Computed properties of Ca8CdPd3 (P422)

Ca8CdPd3 was built from Ca2Ag (I4/mcm; itself a constructed crystal) by replacing 75% of the Ag by Zn in an ordered pattern, then replacing Zn by Pd, then replacing Ag by Cd.

Method
Structure relaxed by r2SCAN in a DFT program. Relaxed separately: the hybrid HSE06 and PBEsol.

Computing times, on virtual CPUs of a shared Intel Xeon server
Method | k-points | One run
r2SCAN | 5×4×4 | 2.7 min on 2 CPUs
PBEsol | 5×4×4 | 3.8 min on 1 CPU
r2SCAN+D3(BJ)-ATM | 5×4×4 | 3.8 min on 1 CPU
HSE06 | 5×4×4 | 2.3 min on 8 CPUs
One run is the wall time to compute the 12-atom cell from scratch, at fixed geometry with those k-points, plus any analysis of its bands, orbitals and charges, which differs between methods.

HSE06 tends to make a metal's bands too wide and its moments too large, so a GGA is often nearer to measurement. The density of states is a broadened average over interpolated bands, and can be 20% or more from the value at the Fermi level itself.

Properties
Formation energy (eV/atom): r2SCAN gives −0.429, HSE06 gives −0.467, PBEsol gives −0.416
Volume per atom (Å³): r2SCAN gives 28.91, HSE06 gives 29.66, PBEsol gives 27.72
Bulk modulus (GPa): PBEsol gives 38
Density of states within 0.4 eV of E_F (states/eV per atom): r2SCAN gives 0.67, HSE06 gives 0.56, PBEsol gives 0.70
Shear modulus (GPa): PBEsol gives 17
Debye temperature from elasticity (K): PBEsol gives 232

It has no band gap in r2SCAN. It has none in HSE06 either.

Stability
At 0 K, r2SCAN finds a vibration that is very soft or unstable, though PBEsol finds no imaginary vibration at the zone centre.

Structure
The crystal is tetragonal (P422). Its primitive cell in extended XYZ format, in Å:
12
Lattice="0 0 -6.3872 0 7.3699 0 7.3699 0 0" pbc="T T T"
Ca 1.362 4.942 -0.036
Ca 4.942 1.362 -3.157
Ca 2.428 6.008 -3.157
Ca 6.008 2.428 -0.036
Ca 2.428 1.362 -0.036
Ca 6.008 4.942 -3.157
Ca 1.362 2.428 -3.157
Ca 4.942 6.008 -0.036
Cd 0 0 -4.79
Pd 3.685 3.685 -1.597
Pd 0 0 -1.597
Pd 3.685 3.685 -4.79